Relaxed point defects in Hf2Ti3Si4 (P21/c)

Each is one defect in a periodic cell, named by the atoms that it adds and removes. Nearby atoms may have rearranged, and its site needn't be the most stable one. Unless it was free, the lattice is the bulk crystal's, which may come from another functional.

One interstitial S atom (Hf16SSi32Ti24), relaxed in r2SCAN with the lattice free:
73
Lattice="-4.6148 -6.8077 -6.211 -4.6508 6.8863 -6.27 -0.3018 0.082 -18.7116" pbc="T T T"
Hf -8.416 1.305 -28.489
Ti -6.132 2.346 -26.522
Si -7.533 0.383 -25.822
Ti -4.972 6.917 -24.965
Ti -4.958 0.175 -24.948
Hf -7.235 -2.085 -24.509
Si -5.175 -4.187 -24.113
Si -9.191 -0.09 -24.061
Si -5.189 2.68 -24.133
Ti -7.173 1.333 -23.4
Ti -3.834 4.687 -23.338
Si -5.788 -0.74 -22.64
Hf -3.806 1.31 -22.2
Ti -6.019 -3.323 -21.817
Ti -6.033 3.52 -21.828
Hf -8.251 -1.067 -21.429
Si -6.261 0.956 -21.001
Si -3.476 -3.091 -20.928
Si -3.462 3.765 -20.916
Ti -4.901 5.723 -20.262
Ti -4.889 -1.125 -20.241
Si -2.88 0.315 -19.596
Si -6.873 -2.472 -19.513
Hf -4.865 -4.508 -19.094
Hf -4.868 2.324 -19.106
Ti -7.101 0.1 -18.701
Hf -2.55 -2.162 -18.299
Si -7.325 2.666 -17.872
Si -4.542 -0.165 -17.819
Ti -2.524 1.267 -17.176
Ti -5.959 -2.128 -17.112
Ti -5.965 4.746 -17.121
Si -3.944 -3.59 -16.467
Si -3.926 3.234 -16.535
Si -7.96 -0.789 -16.411
Si -1.156 -0.805 -16.395
Hf -5.943 1.238 -15.98
Hf -3.601 -1.147 -15.195
Si -8.454 0.888 -14.801
Si -1.618 0.909 -14.779
Si -5.519 3.721 -14.842
Si -5.608 -3.118 -14.691
Ti -3.63 2.247 -14.073
Ti -3.585 -4.553 -14.03
Ti -7.051 -1.178 -13.998
Si -2.221 -2.514 -13.258
Si -4.959 0.185 -13.349
Hf -6.988 1.826 -12.841
Ti -2.462 0.05 -12.473
Hf -4.752 4.676 -12.102
Hf -4.686 -2.242 -12.046
Si -2.729 2.623 -11.677
Si -6.675 -0.355 -11.493
Ti -4.72 1.248 -10.96
Ti -4.665 -5.555 -10.894
Si -6.104 -3.614 -10.191
Si -3.343 -0.796 -10.191
Si -6.115 3.212 -10.187
Hf -1.331 1.255 -9.772
Ti -3.571 3.488 -9.374
Ti -3.496 -3.36 -9.224
Hf -5.812 -1.079 -8.968
Si -3.838 0.992 -8.567
Ti -2.386 -0.903 -7.865
Ti -5.763 -4.609 -7.778
Si -4.657 -2.399 -7.056
Si -0.354 0.305 -7.089
Si -4.441 4.312 -7.06
S -2.41 -2.799 -6.804
Hf -2.407 2.298 -6.637
Si -2.092 -0.1 -5.316
Ti -3.478 -2.173 -4.691
Hf -1.183 -1.183 -2.724
